Relaxed structures from a DFT study of self-trapped holes (a peroxide at charge +2) in amorphous In-Ga-Zn oxide (In:Ga:Zn = 3:1:2)

They can include metastable forms and reference structures, such as a clean host or a free molecule. Learned potentials proposed many of the starting structures, and made any amorphous part.

A periodic cell (Ga12In36O96Zn24, charge +2), relaxed in r2SCAN:
168
Lattice="12.8884 0 0 0 12.8884 0 0 0 12.8884" pbc="T T T"
In 10.524 2.01 0.022
In 1.347 5.535 0.009
O 2.769 8.768 0.033
Zn 3.505 1.256 0.148
O 9.755 10.298 0.147
In 0.57 12.366 0.148
In 9.172 5.031 0.23
O 9.075 0.335 0.346
O 10.533 6.849 0.309
Ga 4.036 7.43 0.257
O 4.371 2.961 0.412
O 12.643 9.777 0.421
In 6.49 3.045 0.502
O 8.601 2.86 0.763
O 0.463 7.149 1.136
O 4.829 10.443 1.125
O 1.955 1.064 1.223
Zn 11.172 10.75 1.356
Ga 5.69 12.261 1.428
O 0.289 4.483 1.468
O 7.967 7.566 1.457
In 6.462 9.145 1.509
In 0.293 2.391 1.599
O 7.365 11.358 1.604
Zn 6.563 6.04 1.698
O 5.092 7.388 1.749
In 1.305 9.07 1.701
Ga 8.412 1.394 1.94
O 12.327 12.386 1.876
O 6.549 1.139 1.977
In 11.751 6.018 2.014
O 2.108 11.022 2.041
O 11.131 2.209 2.21
Zn 4.203 3.666 2.308
O 6.075 4.226 2.254
O 9.791 5.159 2.251
O 3.025 5.077 2.755
Zn 2.914 0.964 2.936
O 4.573 12.444 2.939
In 3.944 10.381 3.113
O 9.142 0.337 3.246
O 2.799 8.521 3.157
O 10.486 10.915 3.179
Zn 11.069 0.409 3.29
In 9.046 6.972 3.289
O 11.047 7.572 3.279
O 6.028 9.735 3.448
O 1.159 2.513 3.489
O 8.335 2.909 3.54
In 8.423 11.111 3.459
In 0.716 11.729 3.482
O 0.198 9.675 3.624
In 3.824 6.73 3.658
O 4.167 2.255 3.763
In 10.304 3.696 3.774
In 1.29 4.613 3.791
O 7.105 6.336 3.761
In 5.759 0.837 4.043
O 12.117 4.924 3.952
O 8.736 9.034 4.217
In 6.895 4.203 4.261
In 11.045 9.387 4.444
O 2.192 0.024 4.45
O 1.723 6.585 4.699
O 12.365 0.072 4.785
In 6.739 8.367 4.782
O 7.31 12.278 4.807
Zn 8.496 1.37 4.873
Zn 11.56 6.434 5.032
In 1.512 8.752 4.995
O 5.046 4.7 5.096
O 9.758 5.65 5.065
O 10.24 2.115 5.245
O 3.496 10.242 5.186
In 0.916 1.73 5.374
Zn 3.777 3.277 5.427
O 4.785 7.461 5.371
O 6.674 2.061 5.51
O 1.99 3.938 5.755
O 12.048 8.066 5.865
O 1.069 10.581 6.228
In 2.922 11.952 6.207
O 7.293 7.251 6.428
Zn 4.275 9.028 6.449
O 6.382 9.797 6.445
Ga 6.617 11.599 6.393
O 5.112 12.775 6.362
O 10.792 10.512 6.468
O 12.551 2.838 6.714
O 7.492 4.592 6.722
In 5.719 5.85 6.694
In 2.023 5.974 6.662
Zn 8.857 6.126 6.652
In 12.494 12.004 6.737
Ga 10.855 2.166 6.941
O 1.482 0.515 6.985
Ga 5.686 1.566 7.018
O 2.212 8.113 6.951
O 4.08 2.422 7.284
Zn 10.911 8.649 7.346
Zn 9.669 11.761 7.446
O 11.066 0.443 7.656
O 3.816 5.666 7.745
O 7.801 12.094 7.71
In 0.976 9.42 8.02
O 9.739 3.07 8.052
Ga 7.962 3.514 8.116
O 0.614 5.475 8.083
O 9.355 7.662 8.077
In 7.142 8.496 8.058
Ga 0.435 3.649 8.168
O 3.178 11.782 8.339
O 4.628 9.025 8.358
O 6.679 2.181 8.465
Zn 3.694 3.945 8.617
In 2.693 1.011 8.684
O 12.79 11.173 8.729
O 6.218 6.624 8.828
Zn 4.323 7.174 8.877
O 12.211 8.469 8.867
O 2.023 3.054 8.998
Ga 3.768 10.348 9.309
Zn 12.647 6.557 9.435
O 9.982 11.554 9.438
O 12.208 3.073 9.551
Zn 8.014 11.387 9.561
O 10.905 5.782 9.694
O 7.483 9.562 9.691
In 11.472 0.327 9.802
O 8.143 4.285 9.782
Ga 9.749 7.16 9.84
O 2.07 9.682 9.825
O 0.88 0.689 9.876
O 4.432 1.064 9.998
Ga 5.713 2.396 10.075
In 10.277 3.785 10.059
In 11.385 10.202 10.114
O 4.95 4.111 10.236
Zn 1.181 11.631 10.256
In 6.776 5.641 10.624
O 3.843 7.342 10.698
O 10.07 1.586 10.765
O 4.7 10.695 10.841
In 0.758 2.476 10.924
O 10.561 8.511 10.975
Zn 6.12 9.372 11.015
Zn 5.425 12.55 11.033
O 8.409 6.92 11.078
Zn 2.106 8.29 11.148
O 0.67 6.947 11.212
O 12.181 11.79 11.288
O 7.436 12.146 11.268
Zn 8.325 1.023 11.392
O 6.738 2.071 11.52
O 5.088 7.597 11.498
O 1.896 3.776 11.914
Zn 3.808 4.192 11.863
O 2.18 11.887 11.895
O 10.636 3.985 12.129
In 12.107 7.966 12.407
O 7.268 9.581 12.515
O 12.595 1.559 12.581
In 8.988 8.333 12.598
Zn 3.532 10.795 12.649
O 7.061 5.093 12.692
Ga 8.318 11.423 12.844
O 4.824 12.839 12.823
O 3.378 5.786 12.881

A periodic cell (Ga12In36O96Zn24, charge +2), relaxed in HSE06:
168
Lattice="12.8884 0 0 0 12.8884 0 0 0 12.8884" pbc="T T T"
In 10.545 2.009 0.027
O 2.74 8.776 0.041
O 9.727 10.269 0.141
In 0.551 12.42 0.137
Zn 3.512 1.281 0.172
O 9.099 0.288 0.334
In 9.197 5.004 0.253
O 10.513 6.839 0.289
Ga 3.997 7.436 0.261
O 4.396 2.977 0.419
O 12.617 9.746 0.427
In 6.514 3.049 0.51
O 8.614 2.811 0.797
O 0.456 7.146 1.122
O 4.816 10.446 1.134
O 1.962 1.097 1.257
Zn 11.156 10.743 1.334
O 0.26 4.486 1.41
O 7.956 7.581 1.444
Ga 5.671 12.243 1.438
In 6.438 9.138 1.506
In 0.308 2.42 1.62
O 7.358 11.359 1.604
Zn 6.559 6.065 1.671
O 5.067 7.387 1.734
In 1.281 9.077 1.698
Ga 8.411 1.277 1.868
O 12.326 12.373 1.862
O 6.555 1.125 1.98
In 11.767 6.027 2.009
O 2.107 11.01 2.054
O 11.152 2.204 2.2
O 6.086 4.25 2.229
O 9.814 5.176 2.246
Zn 4.221 3.674 2.329
O 3.039 5.071 2.824
Zn 2.942 0.94 2.96
O 4.575 12.438 2.955
In 3.929 10.378 3.124
O 11.04 7.593 3.248
O 2.758 8.534 3.162
O 10.46 10.926 3.161
O 9.117 0.372 3.285
Zn 11.061 0.418 3.286
In 9.051 6.994 3.267
O 5.972 9.666 3.435
O 1.132 2.545 3.528
In 8.415 11.106 3.455
In 0.712 11.731 3.462
O 8.354 3.021 3.604
O 0.186 9.695 3.629
O 7.12 6.37 3.74
In 3.783 6.774 3.651
O 4.194 2.24 3.772
In 10.324 3.728 3.772
In 1.309 4.62 3.863
O 12.139 4.948 3.927
In 5.789 0.821 4.042
In 6.904 4.274 4.223
O 8.72 9.038 4.198
In 11.035 9.404 4.418
O 2.173 0.008 4.452
O 1.71 6.603 4.723
O 12.364 0.051 4.78
In 6.732 8.353 4.784
O 7.226 12.183 4.755
Zn 8.521 1.486 4.867
O 9.769 5.685 5.048
Zn 11.56 6.461 5.002
In 1.471 8.758 5.007
O 5.116 4.651 5.149
O 10.3 2.147 5.236
O 3.486 10.246 5.191
In 0.895 1.687 5.366
Zn 3.807 3.26 5.448
O 4.774 7.428 5.362
O 6.707 1.971 5.541
O 2.039 3.979 5.789
O 12.037 8.098 5.829
O 1.066 10.578 6.247
In 2.917 11.944 6.215
O 7.283 7.235 6.425
Zn 4.265 9.005 6.436
O 10.79 10.529 6.441
Ga 6.6 11.561 6.377
O 5.103 12.732 6.411
O 6.378 9.757 6.45
Zn 8.855 6.112 6.644
O 12.587 2.829 6.721
In 5.739 5.829 6.718
In 2.062 5.996 6.677
In 12.489 11.987 6.731
O 7.518 4.598 6.79
Ga 10.887 2.172 6.942
O 2.188 8.126 6.948
O 1.495 0.511 6.977
Ga 5.709 1.514 7.044
O 4.115 2.396 7.297
Zn 10.916 8.672 7.322
Zn 9.672 11.776 7.435
O 11.085 0.443 7.651
O 7.8 12.067 7.675
O 3.844 5.667 7.759
In 0.979 9.432 8.033
O 9.759 3.041 8.064
Ga 7.983 3.481 8.139
O 0.642 5.487 8.076
O 9.357 7.689 8.067
In 7.16 8.477 8.051
Ga 0.473 3.663 8.158
O 4.586 9.028 8.353
O 3.147 11.786 8.352
O 6.696 2.159 8.487
Zn 3.723 3.93 8.615
In 2.696 1.011 8.678
O 12.774 11.177 8.727
O 6.236 6.624 8.848
O 12.209 8.481 8.847
Zn 4.348 7.178 8.896
O 2.044 3.044 8.986
Ga 3.751 10.351 9.311
Zn 12.637 6.556 9.417
O 9.983 11.542 9.425
Zn 8.009 11.38 9.536
O 12.24 3.138 9.554
O 10.89 5.793 9.681
O 7.431 9.574 9.663
In 11.469 0.299 9.793
O 8.177 4.25 9.803
Ga 9.756 7.185 9.824
O 2.05 9.695 9.835
O 0.865 0.703 9.87
O 4.438 1.065 9.998
Ga 5.725 2.384 10.093
In 10.303 3.79 10.054
In 11.386 10.201 10.104
O 4.975 4.101 10.25
Zn 1.177 11.643 10.261
In 6.829 5.615 10.61
O 3.838 7.367 10.707
O 10.106 1.568 10.779
O 4.674 10.698 10.844
In 0.754 2.482 10.912
O 8.392 6.968 11.032
O 10.571 8.52 10.966
Zn 6.098 9.373 11.01
Zn 5.408 12.543 11.048
O 0.642 6.954 11.21
Zn 2.087 8.292 11.152
O 12.176 11.783 11.282
O 7.438 12.139 11.256
Zn 8.343 1.009 11.391
O 6.757 2.068 11.537
O 5.032 7.622 11.512
O 1.896 3.784 11.878
Zn 3.809 4.204 11.875
O 2.154 11.908 11.919
O 10.616 3.964 12.121
In 12.085 7.956 12.411
O 7.246 9.576 12.518
O 12.615 1.581 12.592
In 8.968 8.319 12.586
O 7.117 5.084 12.679
Zn 3.504 10.8 12.662
Ga 8.285 11.378 12.823
O 4.815 12.845 12.84
In 1.315 5.531 12.857
O 3.335 5.798 12.884

A periodic cell (Ga12In36O96Zn24, charge +1, net moment 1 μB), relaxed in r2SCAN:
168
Lattice="12.8884 0 0 0 12.8884 0 0 0 12.8884" pbc="T T T"
In 10.528 2.04 0.035
In 0.594 12.337 0.149
Zn 3.503 1.198 0.151
In 9.191 5.088 0.236
O 9.792 10.316 0.174
O 9.088 0.314 0.34
O 10.546 6.903 0.365
O 12.689 9.84 0.42
O 4.382 2.904 0.53
In 6.513 3.036 0.562
O 8.626 2.833 0.82
O 0.49 7.188 1.145
O 4.813 10.442 1.104
O 1.957 1.042 1.231
Zn 11.192 10.791 1.382
Ga 5.691 12.244 1.427
O 0.281 4.517 1.474
O 7.968 7.596 1.461
In 6.431 9.127 1.478
In 0.322 2.41 1.575
O 5.058 7.357 1.6
In 1.394 9.077 1.617
O 7.374 11.37 1.623
Zn 6.553 6.04 1.701
Ga 8.424 1.306 1.905
O 12.338 12.407 1.882
O 6.564 1.131 2.004
In 11.769 6.063 2.044
O 2.119 11.031 2.016
O 11.161 2.234 2.218
O 6.075 4.226 2.306
O 9.805 5.193 2.258
Zn 4.23 3.63 2.433
O 3.03 5.099 2.64
O 4.582 12.44 2.938
Zn 2.917 0.968 2.952
O 2.816 8.544 3.112
In 3.952 10.396 3.132
O 10.495 10.922 3.201
O 9.151 0.363 3.289
Zn 11.088 0.47 3.324
In 9.039 7.003 3.3
O 11.043 7.596 3.306
O 5.99 9.676 3.422
O 1.183 2.522 3.473
In 8.437 11.093 3.465
In 0.724 11.729 3.481
O 8.339 2.99 3.621
In 3.825 6.753 3.576
O 0.213 9.679 3.607
O 7.088 6.366 3.744
O 4.174 2.221 3.823
In 10.312 3.727 3.773
In 1.318 4.63 3.765
O 12.136 4.948 3.967
In 5.778 0.808 4.069
O 8.718 9.036 4.248
In 6.896 4.255 4.323
O 2.208 0 4.456
In 11.074 9.405 4.466
O 1.766 6.588 4.668
O 12.386 0.096 4.786
In 6.7 8.35 4.8
O 7.28 12.2 4.79
Zn 8.512 1.444 4.888
In 1.536 8.771 4.964
O 9.752 5.677 5.078
Zn 11.558 6.444 5.058
O 10.289 2.127 5.244
O 5.037 4.664 5.154
O 3.5 10.209 5.216
O 4.749 7.432 5.337
In 0.942 1.761 5.379
Zn 3.785 3.238 5.541
O 6.698 1.979 5.568
O 1.982 3.94 5.722
O 12.049 8.075 5.883
O 1.066 10.597 6.221
In 2.938 11.948 6.236
O 7.251 7.219 6.438
Ga 6.626 11.536 6.392
O 5.124 12.672 6.391
Zn 4.2 8.92 6.518
O 6.338 9.745 6.478
O 10.816 10.529 6.481
In 2.091 5.98 6.644
O 12.557 2.847 6.747
O 7.471 4.59 6.738
Zn 8.829 6.122 6.666
In 5.66 5.835 6.781
In 12.523 12.041 6.75
O 2.208 8.137 6.902
O 1.47 0.523 6.986
Ga 10.851 2.188 6.96
Ga 5.668 1.485 7.05
O 3.999 2.186 7.197
Zn 10.905 8.661 7.357
Zn 9.686 11.772 7.454
O 11.07 0.46 7.67
O 7.811 12.048 7.707
O 3.816 5.704 7.777
O 0.618 5.518 8.044
In 0.994 9.427 8.01
O 9.694 3.056 8.067
O 9.341 7.68 8.081
In 7.127 8.475 8.069
Ga 7.915 3.53 8.154
Ga 0.419 3.698 8.184
O 4.62 8.949 8.45
O 3.125 11.78 8.394
O 6.616 2.208 8.49
In 2.734 1.134 8.639
O 12.833 11.183 8.736
O 6.24 6.604 8.855
O 12.222 8.484 8.866
O 2.016 3.175 9.07
Zn 3.316 4.578 9.266
Ga 3.772 10.341 9.326
Zn 12.614 6.553 9.412
Zn 4.465 7.229 9.369
O 10.007 11.566 9.447
O 12.192 3.134 9.574
O 10.864 5.785 9.613
Zn 8.037 11.362 9.569
O 7.547 9.528 9.7
In 11.471 0.35 9.818
O 0.893 0.75 9.83
O 8.097 4.316 9.816
Ga 9.745 7.183 9.847
O 2.097 9.6 9.825
O 4.407 1.103 10.045
Ga 5.662 2.462 10.103
In 10.235 3.81 10.064
In 11.428 10.221 10.11
O 2.936 6.42 10.198
Zn 1.248 11.702 10.202
O 4.934 4.163 10.405
In 6.751 5.724 10.742
O 10.064 1.61 10.782
O 4.761 10.693 10.824
In 0.746 2.494 10.93
Zn 2.048 8.052 10.982
O 10.553 8.549 10.97
Zn 6.17 9.303 11.02
Zn 5.441 12.565 11.012
O 8.498 6.865 11.166
O 7.458 12.17 11.249
O 0.467 6.888 11.257
O 12.213 11.821 11.278
Zn 8.307 1.052 11.391
O 5.385 7.525 11.392
O 6.727 2.112 11.538
O 2.215 11.913 11.87
Zn 3.805 4.103 12.042
O 1.879 3.703 12.052
O 10.625 4.015 12.132
In 12.079 8.041 12.448
O 3.315 5.902 12.547
O 7.313 9.658 12.525
O 12.588 1.564 12.581
In 8.998 8.366 12.618
Zn 3.553 10.733 12.556
O 2.826 8.723 12.69
O 7.089 5.08 12.777
Ga 4.213 7.462 12.84
Ga 8.317 11.409 12.839
O 4.881 12.856 12.813
In 1.291 5.557 12.858

A periodic cell (Ga12In36O96Zn24, charge +1, net moment 1 μB), relaxed in HSE06:
168
Lattice="12.8884 0 0 0 12.8884 0 0 0 12.8884" pbc="T T T"
In 10.543 2.037 0.044
In 0.571 12.395 0.132
Zn 3.516 1.238 0.185
O 9.765 10.29 0.166
O 9.115 0.271 0.324
In 9.217 5.066 0.266
O 10.528 6.887 0.346
O 12.664 9.799 0.423
O 4.413 2.932 0.531
In 6.54 3.041 0.568
O 8.636 2.781 0.855
O 0.486 7.182 1.132
O 4.805 10.448 1.111
O 1.963 1.073 1.264
O 0.263 4.52 1.43
Zn 11.181 10.776 1.36
Ga 5.67 12.225 1.43
O 7.966 7.608 1.453
In 6.408 9.115 1.472
In 0.335 2.437 1.598
O 5.047 7.357 1.574
In 1.374 9.081 1.611
O 7.37 11.38 1.617
Zn 6.557 6.062 1.674
Ga 8.417 1.199 1.849
O 12.339 12.389 1.865
O 6.566 1.121 2.001
In 11.787 6.071 2.041
O 2.121 11.015 2.03
O 11.18 2.23 2.215
O 6.093 4.249 2.286
O 9.832 5.206 2.261
Zn 4.254 3.641 2.446
O 3.042 5.091 2.719
O 4.582 12.435 2.949
Zn 2.941 0.948 2.979
O 2.781 8.554 3.111
In 3.939 10.392 3.138
O 10.469 10.929 3.182
O 9.123 0.392 3.321
Zn 11.077 0.475 3.322
In 9.049 7.027 3.283
O 11.043 7.618 3.274
O 5.939 9.613 3.405
O 1.155 2.549 3.512
In 8.426 11.083 3.46
In 0.723 11.736 3.459
In 3.787 6.791 3.572
O 0.208 9.704 3.621
O 8.36 3.099 3.695
O 7.105 6.399 3.723
O 4.2 2.211 3.826
In 10.335 3.759 3.781
In 1.334 4.634 3.832
O 12.156 4.971 3.949
In 5.808 0.799 4.053
O 8.701 9.04 4.229
In 6.902 4.333 4.292
In 11.073 9.424 4.441
O 2.191 12.876 4.463
O 1.751 6.609 4.691
O 7.189 12.105 4.736
O 12.385 0.08 4.782
In 6.692 8.339 4.796
Zn 8.535 1.543 4.888
Zn 11.564 6.473 5.032
In 1.514 8.786 4.975
O 9.767 5.717 5.065
O 10.334 2.162 5.246
O 5.099 4.623 5.205
O 3.484 10.211 5.216
O 4.742 7.409 5.322
In 0.922 1.727 5.377
O 6.722 1.881 5.592
Zn 3.809 3.223 5.558
O 2.02 3.97 5.755
O 12.04 8.108 5.852
O 1.068 10.597 6.246
In 2.932 11.938 6.246
O 7.242 7.207 6.429
Ga 6.61 11.502 6.379
Zn 4.198 8.905 6.507
O 6.333 9.71 6.477
O 10.819 10.549 6.454
O 5.111 12.623 6.465
In 2.118 6.004 6.655
Zn 8.831 6.117 6.658
In 12.523 12.029 6.747
O 12.586 2.839 6.76
O 7.501 4.596 6.792
In 5.683 5.816 6.804
O 2.192 8.15 6.903
O 1.478 0.519 6.98
Ga 10.877 2.195 6.968
Ga 5.686 1.435 7.074
O 4.027 2.161 7.209
Zn 10.91 8.686 7.335
Zn 9.694 11.783 7.444
O 11.088 0.462 7.669
O 7.815 12.023 7.67
O 3.837 5.717 7.779
O 0.641 5.53 8.037
In 0.995 9.435 8.022
O 9.713 3.037 8.087
O 9.344 7.708 8.069
In 7.14 8.458 8.057
Ga 7.933 3.512 8.179
Ga 0.453 3.713 8.177
O 4.588 8.957 8.449
O 3.085 11.782 8.415
O 6.632 2.194 8.504
In 2.739 1.13 8.634
O 12.817 11.185 8.737
O 12.218 8.496 8.848
O 6.259 6.6 8.86
O 2.035 3.162 9.055
Zn 3.375 4.529 9.219
Ga 3.755 10.343 9.331
Zn 12.601 6.552 9.396
Zn 4.49 7.243 9.382
O 10.009 11.554 9.435
Zn 8.033 11.358 9.544
O 12.224 3.211 9.585
O 10.845 5.801 9.612
O 7.501 9.54 9.67
In 11.464 0.324 9.813
O 0.871 0.766 9.826
O 8.119 4.298 9.837
Ga 9.747 7.213 9.831
O 2.081 9.601 9.828
O 4.42 1.1 10.036
Ga 5.679 2.448 10.116
In 10.255 3.821 10.065
In 11.43 10.221 10.106
O 2.914 6.421 10.173
Zn 1.245 11.717 10.196
O 4.952 4.15 10.405
In 6.787 5.719 10.731
O 10.097 1.597 10.793
O 4.737 10.691 10.83
In 0.738 2.502 10.922
Zn 2.02 8.072 11.005
O 10.568 8.557 10.965
Zn 6.154 9.298 11.011
Zn 5.424 12.556 11.029
O 8.472 6.928 11.118
O 7.46 12.162 11.239
O 0.454 6.892 11.252
O 12.201 11.817 11.276
Zn 8.324 1.039 11.388
O 5.359 7.513 11.378
O 6.745 2.109 11.552
O 2.18 11.918 11.887
O 1.881 3.698 12.03
Zn 3.804 4.125 12.044
O 10.602 3.994 12.131
In 12.06 8.019 12.448
O 3.278 5.913 12.536
O 7.289 9.643 12.528
O 12.602 1.583 12.596
In 8.982 8.355 12.61
Zn 3.528 10.738 12.567
O 2.816 8.728 12.698
O 7.144 5.076 12.765
In 1.277 5.549 12.831
Ga 4.188 7.451 12.828
Ga 8.294 11.375 12.821
O 4.863 12.863 12.828
